Relaxed structures from a DFT study of Zr on Se's site in free-standing monolayer 1T-ZrSe2

They can include metastable forms and reference structures, such as a clean host or a free molecule. Learned potentials proposed many of the starting structures, and made any amorphous part.

A slab (Se71Zr37, charge +2, net moment 2 μB), relaxed in r2SCAN+rVV10:
108
Lattice="22.7573 0 0 -11.3786 19.7084 0 0 0 19" pbc="T T F"
Se 20.743 1.097 7.672
Se -0.038 4.477 7.694
Se 11.359 17.123 7.714
Se 4.107 4.563 7.762
Se 16.972 1.135 7.94
Se 18.836 4.453 7.862
Se -1.974 7.726 7.935
Se 1.97 7.728 7.927
Se 7.571 17.426 7.921
Se 5.725 1.097 8.001
Se -0.008 10.981 8.001
Se 9.469 14.107 8.043
Se 13.283 14.084 8.026
Se 1.897 14.239 8.039
Se -7.561 17.525 7.972
Se 3.764 17.514 8.008
Se 9.495 1.132 8.097
Se 13.244 1.126 8.078
Se 7.692 4.424 8.08
Se 15.141 4.405 8.095
Se 5.798 7.727 8.061
Se 17.03 7.666 8.086
Se 7.629 10.92 8.128
Se 11.388 10.885 8.15
Se 15.157 10.907 8.126
Se -3.833 10.961 8.057
Se 3.852 10.962 8.052
Se -5.709 14.216 8.064
Se -1.913 14.242 8.053
Se 5.709 14.181 8.051
Se -3.794 17.525 8.051
Se -0.011 17.537 8.062
Se 1.78 1.175 8.218
Se 11.393 4.403 8.157
Se 9.531 7.666 8.171
Se 13.271 7.655 8.173
Zr 11.129 19.365 8.931
Zr 2.067 3.678 8.994
Zr 20.732 3.359 9.153
Zr -0.019 6.665 9.358
Zr 13.267 16.345 9.44
Zr 7.504 19.676 9.35
Zr 5.763 3.326 9.53
Zr 3.887 6.705 9.542
Zr 1.894 9.902 9.528
Zr 9.433 16.269 9.533
Zr 5.659 16.407 9.529
Zr -7.481 19.663 9.547
Zr 7.616 0.001 9.604
Zr 17.026 3.273 9.594
Zr -3.81 6.619 9.593
Zr -1.902 9.887 9.565
Zr -3.79 13.135 9.631
Zr 3.781 13.15 9.611
Zr -0.005 13.16 9.598
Zr -5.683 16.388 9.59
Zr -1.901 16.428 9.617
Zr 1.882 16.42 9.607
Zr 3.766 19.696 9.575
Zr 9.502 3.288 9.722
Zr 13.264 3.288 9.697
Zr 7.638 6.588 9.714
Zr 15.181 6.565 9.712
Zr 13.291 9.832 9.744
Zr 5.721 9.889 9.686
Zr 17.052 9.871 9.675
Zr 7.575 13.096 9.681
Zr 11.393 13.08 9.674
Zr 15.169 13.134 9.678
Zr 0.004 19.704 9.652
Zr 11.403 6.569 9.767
Zr 9.508 9.84 9.76
Zr 1.23 1.413 10.927
Se 19.142 2.178 10.915
Se -1.798 5.33 10.914
Se 1.849 5.399 10.913
Se -9.675 18.586 10.932
Se 9.552 18.717 10.884
Se 3.666 2.348 10.981
Se 5.645 5.474 11.148
Se 0.013 8.701 11.059
Se -7.627 15.365 11.139
Se 11.379 15.358 11.112
Se 5.761 18.633 11.06
Se 7.53 2.194 11.186
Se 15.24 2.155 11.187
Se 17.144 5.433 11.181
Se -3.731 8.725 11.175
Se 3.751 8.753 11.165
Se -5.663 12.042 11.226
Se -1.885 12.031 11.169
Se 1.885 12.028 11.154
Se 5.662 12.063 11.237
Se -3.814 15.347 11.183
Se -0.001 15.328 11.179
Se 3.809 15.349 11.157
Se 7.584 15.369 11.159
Se -5.739 18.637 11.179
Se -1.919 18.612 11.197
Se 1.922 18.608 11.183
Se 11.399 2.165 11.258
Se 13.314 5.446 11.294
Se 9.474 5.463 11.302
Se 15.214 8.749 11.281
Se 7.568 8.762 11.284
Se 11.398 8.754 11.328
Se 9.481 12.061 11.269
Se 13.283 12.062 11.268

A slab (Se71Zr37, charge +2, net moment 2 μB), relaxed in r2SCAN+rVV10:
108
Lattice="22.7573 0 0 -11.3786 19.7084 0 0 0 19" pbc="T T F"
Se -0.421 4.686 7.411
Se 4.259 4.548 7.735
Se 20.81 1.072 7.772
Se 18.694 4.528 7.918
Se 16.963 1.145 8.019
Se 1.944 7.609 8.029
Se 11.43 17.287 8.048
Se 5.738 1.06 8.118
Se -2.063 7.778 8.066
Se 7.59 17.409 8.051
Se 3.772 17.488 8.113
Se 9.524 1.121 8.192
Se 13.248 1.146 8.177
Se 1.95 1.263 8.237
Se 7.745 4.445 8.219
Se 15.105 4.471 8.238
Se 5.814 7.706 8.211
Se -0.036 10.935 8.168
Se 3.856 10.904 8.198
Se -1.933 14.2 8.239
Se 1.898 14.188 8.176
Se 5.725 14.153 8.205
Se -3.791 17.483 8.21
Se -0.006 17.504 8.182
Zr 1.844 3.864 8.28
Se 11.418 4.459 8.302
Se 16.965 7.75 8.286
Se 7.638 10.919 8.347
Se -3.869 10.966 8.305
Se -5.734 14.197 8.343
Se 9.522 14.154 8.298
Se -7.579 17.483 8.263
Se 9.531 7.716 8.382
Se 13.25 7.737 8.409
Se 15.122 10.986 8.439
Se 13.284 14.244 8.418
Se 11.395 10.97 8.454
Zr 20.637 3.397 9.086
Zr 11.218 19.534 9.23
Zr -0.131 6.633 9.408
Zr 7.505 19.696 9.423
Zr 5.797 3.266 9.614
Zr 3.903 6.555 9.591
Zr 1.9 9.815 9.643
Zr 16.984 3.286 9.693
Zr 18.882 6.639 9.723
Zr 1.895 16.397 9.715
Zr 5.662 16.4 9.66
Zr 9.426 16.367 9.739
Zr -3.694 19.685 9.728
Zr 0.033 19.695 9.747
Zr 3.773 19.688 9.654
Zr 9.527 3.288 9.828
Zr 13.256 3.291 9.824
Zr -1.922 9.887 9.777
Zr 0.01 13.116 9.753
Zr 3.784 13.112 9.752
Zr -5.651 16.423 9.82
Zr -1.869 16.394 9.769
Zr -7.413 19.669 9.756
Zr 7.649 6.575 9.884
Zr 15.146 6.589 9.916
Zr 5.699 9.842 9.873
Zr 17.033 9.899 9.949
Zr -3.795 13.149 9.881
Zr 7.574 13.113 9.873
Zr -9.48 16.492 9.897
Zr 11.401 6.589 9.969
Zr 9.494 9.869 10.006
Zr 13.27 9.884 10.048
Zr -7.596 13.186 10.015
Zr 11.385 13.162 10.004
Se 1.743 4.919 10.668
Zr 1.604 2.117 10.756
Se 19.136 2.219 10.94
Se -1.823 5.266 10.948
Se 9.507 18.79 11.039
Se 5.765 18.658 11.148
Se 0.019 8.587 11.166
Se -9.67 18.977 11.172
Se 15.236 2.137 11.289
Se 7.603 2.179 11.283
Se 5.592 5.413 11.251
Se 17.132 5.417 11.327
Se 3.716 8.621 11.253
Se 1.895 11.951 11.279
Se 0.034 15.307 11.317
Se 3.81 15.329 11.277
Se 7.556 15.408 11.327
Se -1.868 18.612 11.323
Se 1.944 18.594 11.277
Se 4.088 2.15 11.362
Se 11.418 2.143 11.372
Se -3.74 8.69 11.379
Se -1.85 12.011 11.375
Se 5.643 12.041 11.399
Se -3.755 15.363 11.397
Se 11.321 15.472 11.422
Se -5.628 18.639 11.368
Se 9.465 5.434 11.465
Se 13.3 5.429 11.473
Se 7.537 8.73 11.482
Se 15.202 8.741 11.535
Se -5.648 12.066 11.513
Se 9.435 12.091 11.523
Se -7.59 15.451 11.468
Se 11.366 8.749 11.574
Se 13.266 12.1 11.589

A slab (Se71Zr37, charge +2), relaxed in r2SCAN+rVV10:
108
Lattice="22.7573 0 0 -11.3786 19.7084 0 0 0 19" pbc="T T F"
Se -0.393 4.65 7.414
Se 4.282 4.567 7.728
Se 20.844 1.1 7.779
Se 18.63 4.568 7.835
Se 16.965 1.141 7.974
Se -2.058 7.774 8.044
Se 5.752 1.076 8.075
Se 13.249 1.146 8.129
Se 1.943 7.571 8.057
Se 11.421 17.272 8.068
Se 7.603 17.405 8.051
Se 0 17.489 8.142
Se 3.783 17.472 8.082
Se 9.531 1.12 8.151
Se 1.95 1.288 8.235
Se 7.759 4.462 8.204
Se 15.081 4.489 8.194
Se 5.82 7.71 8.241
Se -0.022 10.92 8.162
Se 3.859 10.887 8.221
Se 5.731 14.141 8.215
Se -1.927 14.188 8.214
Se 1.909 14.17 8.163
Se -7.584 17.474 8.238
Se -3.787 17.476 8.167
Zr 1.896 3.876 8.281
Se 11.417 4.479 8.27
Se 16.941 7.759 8.253
Se -3.868 10.964 8.285
Se -5.732 14.197 8.322
Se 9.51 14.165 8.322
Se 9.519 7.72 8.394
Se 13.233 7.752 8.396
Se 7.63 10.917 8.376
Se 15.114 10.989 8.418
Se 13.272 14.231 8.413
Se 11.378 10.978 8.462
Zr 20.534 3.448 8.996
Zr 11.244 19.542 9.227
Zr -0.159 6.622 9.404
Zr 7.509 19.696 9.406
Zr 5.859 3.255 9.591
Zr 16.946 3.279 9.641
Zr 3.932 6.552 9.602
Zr 5.674 16.405 9.649
Zr 3.771 19.681 9.598
Zr 18.842 6.674 9.691
Zr 1.9 9.8 9.662
Zr 0.01 13.108 9.738
Zr -1.866 16.387 9.734
Zr 1.899 16.39 9.685
Zr -7.416 19.693 9.702
Zr -3.696 19.661 9.681
Zr 0.036 19.684 9.695
Zr 9.551 3.274 9.787
Zr 13.252 3.292 9.779
Zr -1.927 9.893 9.76
Zr 3.786 13.113 9.761
Zr -5.66 16.436 9.795
Zr 9.443 16.375 9.776
Zr 7.665 6.583 9.912
Zr 15.133 6.598 9.892
Zr 5.699 9.851 9.914
Zr 17.015 9.928 9.928
Zr 7.58 13.122 9.898
Zr -3.801 13.159 9.86
Zr -9.486 16.528 9.883
Zr 11.401 6.596 9.967
Zr 9.497 9.884 10.029
Zr 13.268 9.892 10.04
Zr -7.609 13.216 9.998
Zr 11.392 13.178 10.014
Se 1.699 4.851 10.69
Zr 1.701 2.094 10.819
Se 19.107 2.248 10.885
Se -1.872 5.243 10.904
Se 9.5 18.835 11.03
Se 5.754 18.672 11.122
Se 15.228 2.133 11.246
Se -0.002 8.568 11.164
Se 1.948 18.596 11.233
Se -9.647 18.974 11.154
Se 11.427 2.131 11.332
Se 7.638 2.171 11.254
Se 5.597 5.384 11.255
Se 17.116 5.418 11.285
Se 3.711 8.608 11.273
Se 1.886 11.946 11.28
Se 0.035 15.309 11.29
Se 3.805 15.337 11.265
Se 7.545 15.42 11.343
Se -5.611 18.649 11.321
Se -1.859 18.61 11.28
Se 4.154 2.114 11.362
Se 13.301 5.416 11.449
Se -3.746 8.69 11.355
Se -1.851 12.008 11.355
Se 5.637 12.049 11.424
Se -3.746 15.365 11.367
Se 11.331 15.476 11.442
Se 9.479 5.415 11.456
Se 7.542 8.723 11.509
Se 15.201 8.745 11.517
Se -5.645 12.067 11.495
Se 9.439 12.093 11.543
Se -7.572 15.459 11.453
Se 11.376 8.748 11.578
Se 13.275 12.108 11.586

A slab (Se71Zr37, charge +2, net moment 4 μB), relaxed in r2SCAN+rVV10:
108
Lattice="22.7573 0 0 -11.3786 19.7084 0 0 0 19" pbc="T T F"
Se -0.398 4.663 7.425
Se 20.829 1.08 7.803
Se 4.233 4.511 7.774
Se 18.7 4.53 7.899
Se 16.967 1.137 8.006
Se -2.064 7.781 8.046
Se 7.593 17.417 8.043
Se 1.942 7.578 8.053
Se -0.032 10.932 8.147
Se 1.898 14.189 8.149
Se 11.426 17.313 8.052
Se 3.776 17.491 8.088
Se 5.712 1.064 8.188
Se 9.514 1.118 8.198
Se 13.246 1.143 8.164
Se 7.732 4.436 8.232
Se 15.103 4.471 8.212
Se 5.821 7.703 8.204
Se 3.852 10.9 8.176
Se -1.933 14.207 8.219
Se 5.725 14.157 8.184
Se -3.796 17.499 8.213
Se -0.01 17.509 8.16
Se 1.957 1.267 8.304
Se 11.413 4.458 8.287
Se 16.958 7.752 8.263
Se 7.638 10.916 8.324
Se -3.87 10.966 8.277
Se -5.736 14.203 8.334
Se 9.524 14.154 8.288
Se -7.583 17.535 8.304
Zr 1.829 3.884 8.381
Se 9.53 7.712 8.372
Se 13.247 7.736 8.39
Se 11.395 10.973 8.434
Se 15.121 10.99 8.415
Se 13.282 14.235 8.402
Zr 20.615 3.411 9.105
Zr 11.19 19.52 9.278
Zr -0.171 6.675 9.414
Zr 7.494 19.699 9.429
Zr 3.937 6.596 9.593
Zr 1.9 9.836 9.635
Zr 5.653 16.404 9.646
Zr 3.772 19.688 9.64
Zr 5.819 3.277 9.668
Zr 16.969 3.287 9.671
Zr 18.86 6.646 9.706
Zr 0.012 13.128 9.727
Zr 3.781 13.123 9.724
Zr 1.894 16.401 9.692
Zr 9.41 16.356 9.734
Zr 0.045 19.692 9.741
Zr 9.543 3.287 9.828
Zr 13.258 3.288 9.808
Zr -1.935 9.913 9.761
Zr 7.568 13.119 9.849
Zr -5.643 16.412 9.82
Zr -1.862 16.4 9.759
Zr -3.673 19.688 9.753
Zr 7.666 6.577 9.89
Zr 15.138 6.589 9.899
Zr 5.708 9.867 9.859
Zr 17.03 9.895 9.932
Zr -3.79 13.158 9.856
Zr -9.475 16.416 9.873
Zr -7.379 19.669 9.868
Zr 11.407 6.587 9.958
Zr 9.493 9.862 9.993
Zr 13.267 9.877 10.031
Zr 11.369 13.138 10.003
Zr -7.585 13.158 10.009
Se 1.737 4.934 10.724
Zr 1.616 2.051 10.849
Se 19.121 2.226 10.945
Se -1.841 5.289 10.95
Se 5.753 18.658 11.145
Se 9.482 18.771 11.063
Se 0.007 8.601 11.17
Se -9.682 18.971 11.212
Se 15.236 2.142 11.281
Se 7.629 2.185 11.315
Se 5.604 5.44 11.268
Se 17.126 5.423 11.308
Se 3.723 8.634 11.256
Se 1.894 11.96 11.263
Se 0.038 15.306 11.305
Se 3.805 15.328 11.264
Se 7.549 15.403 11.323
Se -1.85 18.607 11.331
Se 1.948 18.592 11.265
Se 11.428 2.144 11.372
Se 4.107 2.157 11.45
Se -3.746 8.698 11.365
Se -1.85 12.022 11.355
Se 5.639 12.052 11.38
Se -3.748 15.355 11.395
Se 11.327 15.467 11.415
Se -5.587 18.609 11.411
Se 9.475 5.441 11.463
Se 13.302 5.433 11.46
Se 7.539 8.743 11.478
Se 15.202 8.742 11.522
Se -5.645 12.068 11.498
Se 9.429 12.095 11.511
Se -7.594 15.439 11.466
Se 11.368 8.752 11.566
Se 13.267 12.095 11.575

A slab (Se71Zr37, net moment 2 μB), relaxed in r2SCAN+rVV10:
108
Lattice="22.7573 0 0 -11.3786 19.7084 0 0 0 19" pbc="T T F"
Se 2.02 1.089 7.708
Se 0.056 4.491 7.707
Se 18.647 4.587 7.739
Se 11.399 17.14 7.738
Se 3.904 4.445 7.888
Se -1.959 7.736 7.944
Se -7.555 17.429 7.943
Se 5.78 1.128 7.957
Se 17.036 1.067 7.978
Se 15.058 4.423 8.03
Se 1.969 7.728 7.958
Se 16.978 7.739 8.037
Se 0.009 10.982 8.029
Se 9.461 14.115 8.03
Se 13.294 14.12 8.036
Se -3.761 17.511 8.028
Se 7.543 17.506 7.977
Se 9.511 1.114 8.074
Se 13.268 1.111 8.074
Se 7.602 4.4 8.086
Se 11.355 4.4 8.113
Se 5.714 7.67 8.087
Se 9.475 7.661 8.135
Se 13.227 7.677 8.122
Se 7.59 10.92 8.114
Se 11.364 10.903 8.122
Se 15.141 10.932 8.107
Se -3.839 10.966 8.067
Se 3.823 10.966 8.075
Se -5.698 14.187 8.067
Se -1.894 14.236 8.059
Se 1.909 14.242 8.079
Se 5.698 14.221 8.075
Se 0.013 17.526 8.078
Se 3.792 17.519 8.064
Se 20.984 1.167 8.205
Zr -2.066 3.67 8.981
Zr -11.132 19.369 8.98
Zr 2.006 3.35 9.193
Zr 0.009 6.663 9.393
Zr -7.502 19.671 9.392
Zr 17.038 3.3 9.475
Zr 13.319 16.274 9.55
Zr 9.48 16.394 9.474
Zr 15.164 0.01 9.605
Zr 5.734 3.273 9.605
Zr 3.806 6.615 9.606
Zr 18.857 6.684 9.55
Zr -1.904 9.89 9.557
Zr 1.902 9.89 9.592
Zr -3.783 13.146 9.635
Zr 0.005 13.156 9.63
Zr -5.663 16.401 9.558
Zr -1.88 16.42 9.629
Zr 1.905 16.43 9.641
Zr 5.693 16.414 9.606
Zr -3.759 19.696 9.591
Zr 7.52 19.671 9.579
Zr 11.386 0.002 9.653
Zr 9.51 3.292 9.672
Zr 13.29 3.287 9.671
Zr 7.583 6.569 9.689
Zr 11.363 6.569 9.712
Zr 15.129 6.573 9.656
Zr 9.473 9.844 9.713
Zr 13.249 9.841 9.719
Zr 5.709 9.876 9.674
Zr 17.03 9.883 9.684
Zr 3.798 13.147 9.655
Zr 11.359 13.103 9.656
Zr 15.176 13.094 9.683
Zr 7.595 13.153 9.673
Zr 21.51 1.47 10.916
Se 3.621 2.178 10.944
Se 19.065 2.362 10.944
Se 1.799 5.334 10.945
Se -1.849 5.386 10.924
Se 9.682 18.617 10.941
Se -9.535 18.7 10.923
Se 17.084 5.472 11.125
Se -0.016 8.701 11.089
Se 11.384 15.346 11.125
Se -5.748 18.63 11.088
Se 7.531 2.165 11.192
Se 11.365 2.177 11.231
Se 15.224 2.21 11.167
Se 5.629 5.44 11.189
Se -3.764 8.747 11.18
Se 3.742 8.725 11.193
Se 15.172 8.751 11.25
Se -1.891 12.025 11.18
Se 1.887 12.029 11.203
Se 5.67 12.04 11.232
Se 13.267 12.05 11.25
Se -3.807 15.344 11.18
Se 0.003 15.332 11.209
Se 3.812 15.347 11.203
Se -7.582 15.361 11.179
Se 7.629 15.366 11.167
Se -1.915 18.614 11.202
Se 1.921 18.623 11.203
Se 5.738 18.643 11.203
Se 9.456 5.453 11.263
Se 13.285 5.465 11.258
Se 7.554 8.748 11.264
Se 11.363 8.751 11.293
Se -5.671 12.056 11.251
Se 9.478 12.059 11.258

A slab (Se71Zr37, net moment 2 μB), relaxed in r2SCAN+rVV10:
108
Lattice="22.7573 0 0 -11.3786 19.7084 0 0 0 19" pbc="T T F"
Se 2.041 1.011 7.523
Se 20.776 1.131 7.823
Se -0.074 4.437 7.824
Se 3.931 4.423 7.908
Se 11.411 17.377 7.909
Se 5.771 1.102 8.004
Se 18.877 4.432 8.035
Se -7.552 17.443 8.006
Se 17.022 1.134 8.103
Se 7.64 4.398 8.143
Se -1.953 7.686 8.107
Se 1.92 7.674 8.068
Se 13.287 14.177 8.147
Se -3.77 17.504 8.128
Se 7.59 17.492 8.065
Se 9.509 1.112 8.167
Se 13.27 1.116 8.192
Se 11.389 4.398 8.229
Se 15.156 4.409 8.211
Se 5.716 7.667 8.16
Se 9.498 7.666 8.237
Se 17.036 7.665 8.214
Se -3.813 10.943 8.198
Se 0.003 10.947 8.161
Se 3.816 10.941 8.178
Se 7.602 10.94 8.217
Se 11.386 10.935 8.24
Se 15.161 10.932 8.234
Se -5.69 14.201 8.171
Se -1.894 14.223 8.182
Se 1.909 14.225 8.183
Se 5.707 14.216 8.177
Se 9.494 14.208 8.161
Se 0.009 17.52 8.179
Se 3.796 17.515 8.157
Se 13.268 7.67 8.264
Zr 0.071 0.072 9.102
Zr 1.869 3.187 9.1
Zr 3.734 0.034 9.393
Zr 20.799 3.321 9.369
Zr 18.992 0.001 9.538
Zr 0.012 6.545 9.542
Zr 5.667 3.276 9.574
Zr 3.774 6.501 9.63
Zr -9.486 16.448 9.577
Zr 9.532 16.475 9.629
Zr 17.046 3.275 9.721
Zr -3.796 6.593 9.724
Zr 1.908 9.832 9.711
Zr -1.885 9.852 9.719
Zr 0.01 13.133 9.74
Zr 3.813 13.127 9.75
Zr -1.896 16.424 9.735
Zr 1.907 16.418 9.737
Zr 5.715 16.424 9.708
Zr -5.698 16.453 9.673
Zr -3.823 19.701 9.67
Zr -0.008 19.705 9.746
Zr 3.801 19.699 9.713
Zr 9.46 3.274 9.766
Zr 13.255 3.286 9.78
Zr 7.569 6.556 9.76
Zr 11.365 6.574 9.824
Zr 15.165 6.573 9.819
Zr 5.69 9.828 9.766
Zr -5.7 9.871 9.786
Zr 9.474 9.859 9.802
Zr 13.264 9.864 9.828
Zr -3.795 13.148 9.752
Zr -7.587 13.163 9.772
Zr 7.609 13.151 9.766
Zr 11.382 13.161 9.763
Se 1.804 5.189 11.018
Se 9.682 18.836 11.017
Se 3.649 2.2 11.062
Se 19.129 2.198 11.117
Se -1.822 5.326 11.119
Se -9.563 18.734 11.064
Se 7.5 2.182 11.237
Se 5.616 5.412 11.232
Se 0.012 8.654 11.214
Se -7.622 15.408 11.241
Se 11.394 15.425 11.234
Se -5.816 18.688 11.155
Se 5.786 18.657 11.209
Se 11.372 2.176 11.332
Se 15.221 2.175 11.304
Se 17.115 5.446 11.309
Se 9.444 5.453 11.349
Se -3.755 8.722 11.309
Se 3.759 8.665 11.256
Se 7.562 8.74 11.346
Se -1.886 12.023 11.301
Se 1.902 12.009 11.292
Se 5.694 12.041 11.32
Se -5.681 12.057 11.338
Se 9.486 12.074 11.347
Se 0.006 15.327 11.3
Se 3.827 15.343 11.29
Se -3.818 15.358 11.281
Se 7.649 15.406 11.255
Se -1.934 18.623 11.278
Se 1.92 18.616 11.295
Se 13.277 5.456 11.373
Se 11.369 8.764 11.387
Se 15.187 8.765 11.376
Se 13.274 12.087 11.353
Zr 1.112 1.549 11.477

A slab (Se71Zr37), relaxed in r2SCAN+rVV10:
108
Lattice="22.7573 0 0 -11.3786 19.7084 0 0 0 19" pbc="T T F"
Se 2.022 1.024 7.498
Se 20.806 1.131 7.829
Se -0.06 4.409 7.827
Se 3.959 4.432 7.932
Se 11.414 17.348 7.928
Se 5.78 1.119 8.002
Se 18.825 4.459 7.992
Se -7.56 17.429 7.998
Se 17.02 1.13 8.096
Se -1.952 7.689 8.092
Se 1.929 7.672 8.06
Se 0.013 10.947 8.149
Se 13.281 14.17 8.146
Se -3.766 17.504 8.123
Se 7.597 17.488 8.064
Se 9.507 1.118 8.167
Se 13.264 1.118 8.188
Se 7.641 4.403 8.153
Se 11.386 4.4 8.235
Se 15.143 4.411 8.206
Se 5.722 7.671 8.171
Se 9.496 7.666 8.249
Se 17.026 7.671 8.204
Se -3.818 10.947 8.184
Se 3.821 10.942 8.182
Se 7.607 10.937 8.23
Se 11.382 10.934 8.247
Se 15.157 10.93 8.23
Se -5.696 14.202 8.162
Se -1.891 14.223 8.171
Se 1.916 14.224 8.179
Se 5.711 14.216 8.183
Se 9.492 14.204 8.171
Se 0.013 17.521 8.173
Se 3.803 17.509 8.153
Se 13.261 7.671 8.265
Zr 0.111 0.047 9.097
Zr 1.908 3.17 9.095
Zr 3.757 0.021 9.343
Zr 20.724 3.362 9.286
Zr 0.027 6.536 9.532
Zr 7.631 19.703 9.536
Zr 5.671 3.283 9.603
Zr 3.774 6.5 9.644
Zr -9.49 16.437 9.594
Zr 9.537 16.477 9.645
Zr 17.014 3.27 9.714
Zr -3.807 6.623 9.712
Zr 1.909 9.829 9.708
Zr -1.877 9.85 9.694
Zr -3.79 13.145 9.741
Zr 0.011 13.134 9.731
Zr -5.694 16.446 9.665
Zr -1.896 16.424 9.725
Zr 1.907 16.417 9.733
Zr 5.72 16.427 9.713
Zr -3.815 19.7 9.668
Zr -0.004 19.703 9.744
Zr 3.807 19.694 9.698
Zr 9.448 3.273 9.777
Zr 13.238 3.283 9.782
Zr 7.575 6.56 9.773
Zr 11.368 6.572 9.834
Zr 15.163 6.574 9.819
Zr 5.688 9.827 9.773
Zr -5.706 9.887 9.778
Zr 9.471 9.861 9.816
Zr 13.267 9.862 9.832
Zr 3.816 13.127 9.755
Zr -7.593 13.174 9.771
Zr 7.611 13.157 9.774
Zr 11.381 13.153 9.769
Se 1.803 5.2 11.01
Se 9.678 18.834 11.015
Se 3.648 2.184 11.069
Se 19.136 2.215 11.08
Se -1.832 5.316 11.077
Se -9.543 18.728 11.066
Se -5.831 18.694 11.134
Se 0.008 8.653 11.202
Se -7.599 15.398 11.245
Se 11.403 15.422 11.248
Se 5.787 18.661 11.206
Se 7.515 2.165 11.251
Se 11.375 2.17 11.338
Se 15.221 2.168 11.302
Se 5.618 5.409 11.251
Se 17.115 5.448 11.296
Se -3.749 8.728 11.298
Se 3.759 8.67 11.263
Se -1.885 12.021 11.285
Se 1.899 12.007 11.288
Se 5.693 12.042 11.325
Se -5.674 12.057 11.333
Se 0.008 15.324 11.293
Se 3.827 15.345 11.29
Se -3.815 15.358 11.274
Se 7.648 15.402 11.266
Se -1.933 18.617 11.276
Se 1.922 18.615 11.289
Se 9.447 5.453 11.36
Se 13.279 5.454 11.377
Se 7.563 8.739 11.36
Se 11.375 8.762 11.393
Se 15.192 8.767 11.374
Se 9.491 12.074 11.359
Se 13.277 12.086 11.356
Zr 1.191 1.486 11.502

A slab (Se71Zr37, net moment 2 μB), relaxed in r2SCAN+rVV10:
108
Lattice="22.7573 0 0 -11.3786 19.7084 0 0 0 19" pbc="T T F"
Se -0.404 4.673 7.451
Se 20.799 1.083 7.78
Se 4.241 4.54 7.766
Se 18.697 4.524 7.912
Se 16.968 1.136 8.02
Se 5.76 1.063 8.118
Se 1.937 7.607 8.074
Se -2.044 7.773 8.078
Se 11.411 17.299 8.06
Se 7.584 17.417 8.066
Se 3.775 17.482 8.114
Se 9.53 1.112 8.18
Se 13.254 1.134 8.16
Se 1.967 1.246 8.244
Se 7.744 4.441 8.202
Se 15.107 4.469 8.205
Se 5.801 7.706 8.215
Se -0.024 10.931 8.183
Se 3.845 10.904 8.221
Se -1.919 14.203 8.237
Se 1.904 14.186 8.186
Se 5.717 14.16 8.215
Se -3.785 17.484 8.205
Se 0 17.499 8.181
Zr 1.847 3.841 8.345
Se 11.42 4.456 8.26
Se 9.524 7.717 8.348
Se 16.979 7.752 8.254
Se 7.621 10.926 8.332
Se -3.852 10.971 8.289
Se -5.717 14.218 8.323
Se 9.507 14.177 8.289
Se -7.567 17.498 8.252
Se 13.252 7.741 8.357
Se 11.387 10.984 8.405
Se 15.129 10.992 8.389
Se 13.29 14.255 8.38
Zr 20.617 3.396 9.106
Zr 11.222 19.569 9.239
Zr -0.141 6.632 9.452
Zr 7.5 19.688 9.451
Zr 5.826 3.251 9.629
Zr 3.919 6.559 9.616
Zr 16.972 3.281 9.674
Zr 18.866 6.653 9.721
Zr 1.904 9.814 9.687
Zr 1.898 16.397 9.726
Zr 5.667 16.401 9.682
Zr -3.694 19.674 9.731
Zr 0.027 19.691 9.739
Zr 3.763 19.684 9.652
Zr 9.542 3.288 9.802
Zr 13.257 3.293 9.792
Zr -1.924 9.897 9.787
Zr 0.008 13.119 9.768
Zr 3.783 13.114 9.773
Zr -5.654 16.434 9.827
Zr -1.865 16.39 9.773
Zr 9.442 16.376 9.759
Zr -7.407 19.685 9.766
Zr 7.658 6.574 9.87
Zr 11.402 6.598 9.923
Zr 15.141 6.598 9.875
Zr 5.711 9.852 9.883
Zr 17.022 9.917 9.916
Zr 7.579 13.122 9.872
Zr -3.802 13.154 9.87
Zr -9.484 16.534 9.87
Zr 9.502 9.877 9.973
Zr 13.273 9.895 9.991
Zr -7.608 13.213 9.971
Zr 11.391 13.175 9.963
Se 1.727 4.897 10.725
Zr 1.624 2.088 10.806
Se 19.114 2.227 10.956
Se -1.847 5.265 10.971
Se 9.504 18.81 11.055
Se 0.004 8.588 11.201
Se 5.753 18.661 11.167
Se -9.662 18.974 11.171
Se 15.225 2.144 11.284
Se 7.628 2.183 11.289
Se 5.614 5.416 11.26
Se 17.109 5.425 11.308
Se 3.725 8.62 11.286
Se 1.894 11.957 11.308
Se 0.029 15.307 11.338
Se 3.806 15.327 11.298
Se 7.556 15.402 11.347
Se -1.858 18.61 11.328
Se 1.94 18.598 11.284
Se 4.107 2.149 11.374
Se 11.424 2.152 11.357
Se 9.478 5.438 11.443
Se 13.298 5.436 11.436
Se -3.759 8.693 11.377
Se -1.862 12.012 11.384
Se 5.652 12.04 11.415
Se -3.757 15.356 11.399
Se 11.331 15.462 11.419
Se -5.618 18.637 11.381
Se 7.555 8.729 11.471
Se 15.187 8.748 11.498
Se 11.371 8.751 11.539
Se -5.658 12.066 11.489
Se 9.452 12.087 11.5
Se 13.264 12.102 11.549
Se -7.598 15.441 11.46
